Relaxed structures from a DFT study of a regular O atom near the interface of amorphous HfO2 on amorphous In3GaZn2O8

They can include metastable forms and reference structures, such as a clean host or a free molecule. Learned potentials proposed many of the starting structures, and made any amorphous part.

A reaction's end (Ga10HHf40In30O160Zn20, charge +1), relaxed in HSE06:
261
Lattice="11 0 0 0 11 0 0 0 26.6804" pbc="T T T"
O 4.324 5.784 0.326
In 1.688 9.26 0.29
O 5.01 0.048 0.55
Ga 0.811 4.09 0.742
O 3.442 8.294 0.72
O 10.463 5.437 0.883
In 9.639 1.824 0.957
Zn 5.024 1.91 1.107
O 0.295 7.818 1.159
O 7.02 5.355 1.396
Zn 6.885 7.45 1.512
O 7.435 9.679 1.451
In 9.617 9.411 1.796
O 0.574 2.619 1.912
O 0.692 10.229 1.919
In 1.87 0.966 1.98
O 1.896 5.078 1.964
In 4.803 9.538 1.966
In 3.634 6.538 2.097
O 8.755 7.43 2.13
Zn 7.199 0.448 2.215
In 8.865 5.221 2.32
O 3.531 2.176 2.439
Zn 5.923 4.168 2.411
Ga 0.69 6.466 2.415
O 9.226 0.414 2.484
O 6.415 2.314 2.509
O 9.143 3.191 2.769
O 5.323 7.658 2.797
O 3.09 10.43 2.963
O 2.082 7.369 3.247
Zn 3.001 3.837 3.288
O 4.58 5.05 3.427
O 5.764 10.736 3.52
O 10.495 5.87 3.678
In 1.515 9.257 3.721
Zn 4.215 0.883 3.84
Zn 7.719 2.432 3.978
In 10.977 3.432 3.998
O 10.276 9.137 3.954
O 7.828 5.581 4.214
O 0.666 1.332 4.287
In 9.072 7.42 4.351
In 9.947 0.177 4.513
In 5.718 6.556 4.679
O 1.85 3.955 4.807
O 7.994 0.672 4.947
O 7.208 8.085 4.95
In 6.579 9.961 5.291
O 3.48 1.354 5.507
O 7.061 3.079 5.711
O 9.778 3.643 5.652
O 3.821 6.883 5.702
Ga 8.071 4.656 5.838
O 1.827 9.186 5.759
In 1.526 1.278 6.233
In 2.601 5.244 6.254
O 4.719 9.716 6.324
O 6.303 5.498 6.369
O 10.672 0.084 6.529
Ga 3.357 8.445 6.542
O 9.59 8.26 6.632
H 8.93 8.992 6.712
Ga 4.22 0.409 6.915
Zn 5.512 3.563 6.907
In 7.646 1.387 6.957
Zn 0.39 9.267 7.013
O 7.555 10.258 7.161
O 5.591 1.506 7.402
O 8.872 5.39 7.354
O 3.83 4.23 7.521
O 0.992 5.575 7.457
In 10.559 4.011 7.66
O 2.687 0.311 7.887
O 0.849 2.314 7.929
Ga 9.069 7.061 7.991
O 9.066 2.314 8.081
Zn 6.285 6.067 8.171
O 2.834 8.117 8.278
In 10.328 0.608 8.579
O 6.334 4.068 8.815
O 7.469 7.559 8.757
O 0.495 9.784 8.885
Zn 1.47 6.732 8.993
In 7.023 9.704 9.102
O 10.385 7.043 9.255
Zn 5.42 1.315 9.429
Zn 2.122 1.951 9.375
In 2.645 9.811 9.527
In 4.3 4.453 9.577
O 4.988 10.382 9.564
O 7.294 1.164 9.695
In 8.011 3.341 9.75
O 9.053 10.031 9.722
O 10.011 4.256 9.771
O 5.246 6.401 9.84
O 3.989 2.443 9.893
O 2.642 5.644 10.244
Ga 10.504 8.805 10.268
O 10.428 1.203 10.527
O 2.311 0.456 10.74
O 1.288 8.002 10.718
Ga 9.784 5.909 10.779
In 6.983 7.053 10.996
In 3.75 7.173 11.137
O 1.639 2.965 11.181
O 7.995 5.27 11.166
O 6.632 9.075 11.152
In 8.535 0.562 11.254
O 9.157 7.66 11.316
O 3.55 9.143 11.53
In 10.599 3.033 11.585
Ga 5.148 10.119 11.553
O 8.493 2.694 11.743
Zn 0.765 0.385 11.868
In 3.559 1.916 11.932
O 4.039 4.068 12.096
In 2.02 4.78 12.109
O 10.796 9.69 12.091
O 5.419 0.879 12.211
O 10.856 5.218 12.16
O 5.391 6.751 12.542
In 1.307 8.313 12.79
Zn 8.036 4.207 12.898
O 8.058 10.689 13.024
In 9.114 8.787 13.085
O 10.812 1.524 13.157
O 2.594 6.591 13.159
Ga 4.967 5.096 13.269
O 2.602 0.999 13.555
O 5.195 9.855 13.661
O 6.382 4.09 13.792
O 1.225 3.931 13.947
O 10.685 7.479 13.855
Zn 5.864 8.048 13.982
O 7.722 7.73 14.089
Hf 6.361 0.412 14.212
Zn 3.367 10.366 14.334
O 9.187 4.583 14.413
Hf 10.959 5.569 14.372
Zn 9.788 0.735 14.704
Hf 1.186 2.031 14.688
O 2.228 8.764 14.651
O 4.316 5.301 15.005
O 5.21 1.922 15.089
Hf 3.13 6.997 15.347
O 8.075 0.449 15.388
O 0.495 10.957 15.39
Zn 8.281 6.718 15.571
O 10.444 2.445 15.668
O 4.89 7.979 15.672
Hf 5.823 3.896 15.768
O 1.477 5.915 15.813
O 2.466 2.38 16.227
O 5.863 10.762 16.179
O 9.999 5.945 16.251
O 3.12 10.718 16.289
O 7.483 2.803 16.387
Hf 9.249 3.864 16.442
O 6.959 5.441 16.39
Hf 1.371 9.739 16.674
Hf 4.346 1.211 16.843
O 7.643 7.936 17.067
Hf 5.815 8.934 17.2
Hf 7.789 0.917 17.317
O 4.674 3.39 17.341
O 2.486 7.827 17.261
O 10.797 8.289 17.379
O 0.137 4.117 17.601
Hf 0.643 6.415 17.635
O 9.475 10.687 17.668
Hf 2.015 3.314 17.907
O 9.249 2.081 18.245
O 8.634 4.654 18.23
O 5.948 1.268 18.322
Hf 9.044 8.811 18.342
Hf 7.081 6.022 18.354
O 5.314 7.391 18.429
O 4.502 9.896 18.529
O 7.226 10.026 18.52
O 1.294 10.672 18.475
O 3.368 1.892 18.676
O 2.187 5.184 18.701
O 0.901 2.135 19.125
Hf 10.49 0.569 19.227
O 5.985 4.81 19.343
Hf 5.247 2.994 19.44
Hf 10.055 3.68 19.437
Hf 3.628 8.149 19.39
O 10.694 5.883 19.509
O 8.353 7.19 19.503
O 1.516 7.728 19.752
O 10.026 9.491 19.999
Hf 5.905 10.7 20.029
Hf 2.508 0.676 20.082
O 6.831 2.434 20.512
Hf 1.542 5.781 20.618
O 3.638 6.561 20.649
O 4.522 1.034 20.725
O 9.839 1.944 20.705
O 2.727 9.717 20.743
O 8.736 4.502 20.759
O 5.082 9.033 20.91
O 0.648 0.191 21.002
O 0.501 3.992 21.03
Hf 9.312 6.35 21.138
O 4.314 3.681 21.153
Hf 0.716 9.08 21.183
O 7.329 10.641 21.389
O 2.314 1.922 21.715
O 0.124 6.986 21.88
Hf 7.484 3.48 21.994
Hf 0.337 2.143 22.064
O 8.053 7.612 22.108
Hf 4.413 5.489 22.213
O 6.427 5.21 22.395
O 2.277 5.622 22.517
Hf 3.919 9.15 22.595
Hf 4.159 2.148 22.655
Hf 8.211 9.525 22.667
O 1.976 8.576 22.823
O 10.227 9.404 22.805
O 4.216 0.044 23.131
O 8.869 5.376 23.109
O 6.199 2.354 23.269
O 8.894 2.608 23.283
O 4.791 7.372 23.271
O 4.051 4.054 23.634
O 0.608 0.665 23.732
O 0.434 3.229 23.813
Hf 7.279 6.591 23.807
Hf 1.393 6.866 23.777
O 7.267 8.649 24.265
O 8.617 10.902 24.276
Hf 9.731 4.178 24.522
O 3.21 1.833 24.572
Hf 7.531 1.703 24.688
Hf 10.518 10.252 24.685
O 10.966 5.903 24.855
O 3.762 9.209 24.852
O 6.137 0.195 24.969
O 5.775 5.822 25.006
O 2.823 6.306 25.037
O 0.597 8.491 25.249
Hf 4.125 0.123 25.276
Hf 1.18 1.893 25.271
O 8.041 3.522 25.477
O 8.438 6.33 25.521
Hf 3.837 4.348 25.596
Hf 4.5 7.401 25.589
Hf 7.305 9.874 26.07
O 10.835 0.57 26.198
O 10.593 3.134 26.208
O 9.302 9.103 26.245
O 2.15 3.528 26.276
Zn 6.751 4.689 26.295
Hf 10.121 7.098 26.254
O 5.263 3.21 26.408
O 2.361 0.302 26.513
O 6.043 8.302 26.588
O 7.944 0.976 26.651
